Relaxed point defects in RbI7K2Tl2In2 (I4/mmm)

Each is one defect in a periodic cell, named by the atoms that it adds and removes. Nearby atoms may have rearranged, and its site needn't be the most stable one. Unless it was free, the lattice is the bulk crystal's, which may come from another functional.

One I vacancy (I27In8K8Rb4Tl8, charge +1), relaxed in r2SCAN:
55
Lattice="-10.03 0 0 -5.015 -10.03 0 2.5075 -2.5075 24.8071" pbc="T T T"
I -7.516 -2.633 0.012
I -2.528 -2.37 0.001
I -10.01 -5.026 3.647
I -5.039 -5.021 3.649
I -10.018 -10.013 3.652
I -5.04 -10.008 3.652
In -12.541 -7.515 3.678
In -7.521 -2.537 3.668
In -2.519 -2.468 3.664
In -7.525 -7.518 3.798
I -7.517 -7.525 6.994
I -12.538 -7.519 7.064
I -7.525 -2.532 7.079
I -2.51 -2.479 7.071
K -10.051 -10.048 7.155
K -4.993 -10.05 7.159
K -10.054 -4.995 7.152
K -4.992 -4.997 7.154
Tl -2.513 -2.511 10.649
I -10.026 -10.026 10.655
I -5.026 -10.023 10.677
Tl -7.528 -7.519 10.691
Tl -2.5 -7.518 10.653
I -10.023 -5.018 10.656
I -5.019 -5.023 10.661
Tl -7.515 -2.513 10.651
Tl -10.037 -10.035 14.149
Tl -5.009 -10.034 14.116
I -7.511 -7.527 14.131
I -2.513 -7.524 14.141
I -7.528 -2.503 14.146
I -2.503 -2.499 14.148
Tl -10.037 -5.009 14.156
Tl -5.011 -5.012 14.16
K -2.482 -7.505 17.647
I -10.026 -10.03 17.721
K -7.544 -7.507 17.652
I -5.011 -5.043 17.741
I 0.003 -4.996 17.738
K -7.496 -2.529 17.651
K -2.531 -2.525 17.652
I -5.013 -10.031 17.811
In -5.009 -10.043 21.015
In -10.025 -10.035 21.125
I -2.521 -7.544 21.15
In -5.007 -5.057 21.141
In -0.011 -4.987 21.14
I -2.489 -2.513 21.148
I -7.496 -7.548 21.157
I -7.543 -2.507 21.153
I -10.043 -10.023 24.787
Rb -7.626 -7.473 24.803
Rb -2.433 -7.499 24.804
Rb -7.441 -2.536 24.805
Rb -2.607 -2.525 24.803

One I vacancy (I27In8K8Rb4Tl8, charge -1), relaxed in r2SCAN:
55
Lattice="-10.03 0 0 -5.015 -10.03 0 2.5075 -2.5075 24.8071" pbc="T T T"
Rb -9.834 -9.877 0.005
Rb -5.226 -9.893 -0.002
Rb -5.226 -5.159 0.001
Rb -9.83 -5.14 0.003
I -2.529 -2.673 0.001
In -7.531 -7.507 3.063
In -12.536 -7.519 3.546
In -2.51 -2.584 3.531
In -7.527 -2.425 3.528
I -4.952 -10.057 3.593
I -10.079 -10.043 3.619
I -10.088 -4.98 3.611
I -4.961 -4.997 3.623
K -9.999 -10.011 7.089
K -5.054 -10.011 7.056
I -12.537 -7.521 7.08
K -9.994 -5.038 7.076
K -5.053 -5.038 7.081
I -7.522 -2.475 7.102
I -2.513 -2.548 7.097
I -7.528 -7.526 7.278
I -10.041 -10.03 10.638
I -5.005 -10.022 10.561
Tl -2.52 -7.524 10.616
I -10.049 -4.996 10.624
I -5.003 -4.999 10.63
Tl -7.537 -2.488 10.623
Tl -2.5 -2.501 10.615
Tl -7.519 -7.515 10.657
Tl -5.018 -10.034 14.15
Tl -10.016 -10.026 14.192
I -7.527 -7.52 14.247
I -2.496 -7.524 14.174
Tl -10.017 -5.033 14.19
Tl -5.021 -5.019 14.197
I -7.505 -2.524 14.187
I -2.514 -2.52 14.178
I -5.013 -10.026 17.527
I -10.03 -10.031 17.719
K -2.538 -7.539 17.728
I -5.013 -4.976 17.714
I -0.003 -5.049 17.707
K -7.558 -2.485 17.733
K -2.471 -2.484 17.728
K -7.485 -7.543 17.752
I -7.582 -7.503 21.211
I -2.452 -7.51 21.192
I -7.463 -2.543 21.197
I -2.559 -2.527 21.184
In -10.031 -10.028 21.264
In 0.002 -5.095 21.279
In -5.016 -4.933 21.277
In -5.009 -10.044 21.743
I -10.034 -10.027 24.804
I -5.002 -4.839 24.801

One I vacancy (I27In8K8Rb4Tl8, atomic moments summing to 0.3 μB), relaxed in r2SCAN:
55
Lattice="-10.03 0 0 -5.015 -10.03 0 2.5075 -2.5075 24.8071" pbc="T T T"
Rb -5.15 -9.973 0.002
Rb -9.951 -9.949 -0.001
Rb -9.965 -5.085 0
Rb -5.16 -5.125 -0.001
I -2.559 -2.589 0.002
I -7.528 -2.447 0.008
In -7.545 -7.505 3.438
I -10.045 -10.036 3.642
I -5.021 -10.036 3.641
In -12.559 -7.527 3.616
I -10.04 -5.01 3.638
I -5.021 -5.009 3.646
In -7.538 -2.484 3.606
In -2.532 -2.523 3.607
K -10.022 -10.027 7.127
K -5.026 -10.028 7.127
I -12.542 -7.521 7.055
I -7.522 -7.527 7.098
K -10.022 -5.022 7.129
K -5.026 -5.019 7.137
I -7.526 -2.499 7.085
I -2.513 -2.521 7.08
I -10.036 -10.023 10.636
I -5.022 -10.015 10.64
Tl -7.523 -7.513 10.618
Tl -2.514 -7.516 10.627
I -10.038 -5.001 10.645
Tl -7.53 -2.494 10.634
Tl -2.507 -2.497 10.63
I -5.016 -5.001 10.651
I -2.498 -7.528 14.145
Tl -10.023 -10.034 14.163
Tl -5.014 -10.038 14.186
I -7.515 -7.535 14.172
Tl -10.021 -5.026 14.169
Tl -5.016 -5.024 14.174
I -7.514 -2.52 14.158
I -2.505 -2.518 14.155
I -10.03 -10.035 17.711
I -5.013 -10.034 17.713
K -7.516 -7.535 17.683
K -2.514 -7.532 17.663
I -5.012 -5.015 17.739
I 0.002 -5.031 17.73
K -7.53 -2.509 17.675
K -2.501 -2.509 17.667
In -10.035 -10.041 21.187
I -7.528 -7.531 21.169
I -2.507 -7.529 21.152
In -0.016 -5.052 21.197
In -5.019 -5.02 21.198
I -7.525 -2.523 21.17
I -2.505 -2.53 21.154
In -5.01 -10.066 21.354
I -10.063 -10.038 24.777
